Relaxed surfaces of InWO4 (Cmmm)

Miller indices refer to the conventional cell with roughly a = 6.6 Å, b = 6.8 Å, c = 3.2 Å. A slab's termination, or an adsorbate's site, needn't be the most stable one. Unless it was free, the lattice is the bulk crystal's, which may come from another functional.

A (010) slab with H added as an adsorbate (1 H, 6 In, 24 O and 6 W atoms, net moment 7 μB), relaxed in r2SCAN+U with the first 12 atoms held:
37
Lattice="6.4697 0 0 0 6.6411 0 0 0 23.9679" pbc="T T F"
O 3.229 0 6.145
O 6.463 0 6.144
O 4.854 1.942 7.232
O 1.605 1.951 7.193
O 1.622 4.683 7.223
O 4.843 4.673 7.188
W 4.84 6.621 7.249
W 1.604 6.638 7.253
In 3.23 3.3 7.431
In 6.465 3.317 7.432
O 3.226 0.016 8.572
O 6.467 6.622 8.573
O 3.236 3.317 9.521
O 6.461 3.32 9.521
In 3.23 0.002 10.702
O 1.613 1.433 10.736
W 1.614 3.32 10.744
W 4.85 3.32 10.745
O 1.615 5.207 10.736
O 4.852 1.431 10.762
O 4.844 5.209 10.753
In 6.468 6.637 10.754
O 0.002 3.326 11.955
O 3.226 3.317 11.952
O 0.036 6.635 12.946
O 3.216 6.633 12.882
In 3.255 3.324 14.05
In 6.466 3.322 14.059
W 1.742 -0.001 14.173
W 4.869 0.004 14.172
O 1.622 1.95 14.257
O 4.861 1.983 14.3
O 1.625 4.692 14.271
O 4.86 4.659 14.316
O 3.247 0.005 15.348
O 0.104 0.017 15.446
H 0.117 6.579 16.401

A (010) slab with H added as an adsorbate (1 H, 6 In, 24 O and 6 W atoms, net moment 5 μB), relaxed in r2SCAN+U with the first 12 atoms held:
37
Lattice="6.4697 0 0 0 6.6411 0 0 0 23.9679" pbc="T T F"
O 3.229 0 6.145
O 6.463 0 6.144
O 4.854 1.942 7.232
O 1.605 1.951 7.193
O 1.622 4.683 7.223
O 4.843 4.673 7.188
W 4.84 6.621 7.249
W 1.604 6.638 7.253
In 3.23 3.3 7.431
In 6.465 3.317 7.432
O 3.226 0.016 8.572
O 6.467 6.622 8.573
O 3.238 3.321 9.522
O 6.459 3.325 9.522
In 3.229 0.004 10.704
O 1.612 1.435 10.725
W 1.613 3.321 10.744
W 4.849 3.321 10.746
O 1.616 5.206 10.736
In 6.468 6.639 10.749
O 4.852 1.432 10.755
O 4.843 5.209 10.761
O 0.002 3.323 11.956
O 3.223 3.31 11.955
O 0.045 0.012 12.93
O 3.212 0.025 12.878
In 3.257 3.331 14.055
In 6.467 3.346 14.059
W 1.745 0.011 14.183
W 4.887 0.022 14.173
O 1.61 1.958 14.284
O 4.868 2 14.344
O 1.63 4.707 14.273
O 4.862 4.676 14.283
O 3.257 6.636 15.348
O 0.109 6.624 15.482
H 0.109 0.352 16.367

A (010) slab with H added as an adsorbate (1 H, 6 In, 24 O and 6 W atoms, net moment 5 μB), relaxed in r2SCAN+U with the first 12 atoms held:
37
Lattice="6.4697 0 0 0 6.6411 0 0 0 23.9679" pbc="T T F"
O 3.229 0 6.145
O 6.463 0 6.144
O 4.854 1.942 7.232
O 1.605 1.951 7.193
O 1.622 4.683 7.223
O 4.843 4.673 7.188
W 4.84 6.621 7.249
W 1.604 6.638 7.253
In 3.23 3.3 7.431
In 6.465 3.317 7.432
O 3.226 0.016 8.572
O 6.467 6.622 8.573
O 3.25 3.35 9.519
O 6.456 3.354 9.521
In 0.001 0.01 10.732
In 3.223 0.021 10.734
O 4.85 1.445 10.725
O 1.609 1.454 10.665
W 1.622 3.331 10.733
W 4.857 3.327 10.736
O 1.616 5.213 10.74
O 4.838 5.215 10.802
O 0.018 3.297 11.96
O 3.223 3.283 11.954
O 0.053 0.102 12.878
O 3.146 0.127 12.89
In 0.006 3.418 14.046
In 3.337 3.429 14.025
W 4.927 0.098 14.11
O 1.666 4.647 14.197
O 4.903 4.769 14.27
O 4.903 2.068 14.351
W 1.717 6.607 14.351
O 1.701 2.115 14.748
O 0.182 0.04 15.325
O 3.261 0.024 15.372
H 1.718 2.114 15.717

A (010) slab with H added as an adsorbate (1 H, 6 In, 24 O and 6 W atoms, net moment 7 μB), relaxed in r2SCAN+U with the first 12 atoms held:
37
Lattice="6.4697 0 0 0 6.6411 0 0 0 23.9679" pbc="T T F"
O 3.229 0 6.145
O 6.463 0 6.144
O 4.854 1.942 7.232
O 1.605 1.951 7.193
O 1.622 4.683 7.223
O 4.843 4.673 7.188
W 4.84 6.621 7.249
W 1.604 6.638 7.253
In 3.23 3.3 7.431
In 6.465 3.317 7.432
O 3.226 0.016 8.572
O 6.467 6.622 8.573
O 0.003 3.329 9.521
O 3.224 3.322 9.521
In 3.232 0.006 10.701
O 4.852 1.434 10.724
W 1.612 3.322 10.747
W 4.848 3.32 10.743
O 4.843 5.208 10.738
O 1.609 1.433 10.753
O 1.618 5.21 10.768
In 6.463 6.638 10.751
O 3.238 3.308 11.954
O 6.458 3.317 11.956
O 3.249 0.043 12.877
O 6.419 0.009 12.941
In 3.205 3.329 14.054
In 6.466 3.351 14.058
W 1.584 0.024 14.168
W 4.714 0.014 14.171
O 4.851 1.959 14.289
O 1.605 4.677 14.266
O 4.831 4.705 14.255
O 1.593 2.006 14.36
O 3.21 6.618 15.342
O 6.358 6.603 15.463
H 6.353 0.37 16.331

A (010) slab (6 In, 24 O and 6 W atoms, net moment 6 μB), relaxed in r2SCAN+U with the first 12 atoms held:
36
Lattice="6.4697 0 0 0 6.6411 0 0 0 23.9679" pbc="T T F"
O 3.229 0 6.145
O 6.463 0 6.144
O 4.854 1.942 7.232
O 1.605 1.951 7.193
O 1.622 4.683 7.223
O 4.843 4.673 7.188
W 4.84 6.621 7.249
W 1.604 6.638 7.253
In 3.23 3.3 7.431
In 6.465 3.317 7.432
O 3.226 0.016 8.572
O 6.467 6.622 8.573
O 3.231 3.321 9.518
O 6.466 3.325 9.518
In 3.231 0.007 10.733
In 6.466 0 10.733
O 1.611 1.44 10.733
O 4.851 1.44 10.733
W 1.614 3.325 10.735
W 4.849 3.324 10.735
O 1.616 5.207 10.736
O 4.845 5.207 10.735
O 3.231 3.318 11.952
O 6.466 3.323 11.952
O 3.231 0.011 12.896
O 6.467 0.005 12.896
In 3.232 3.424 14.037
In 6.468 3.425 14.037
W 1.616 0.095 14.215
W 4.851 0.093 14.214
O 1.617 4.751 14.25
O 1.613 2.02 14.271
O 4.849 2.019 14.262
O 4.85 4.75 14.253
O 3.233 0.012 15.318
O 6.467 0.014 15.319
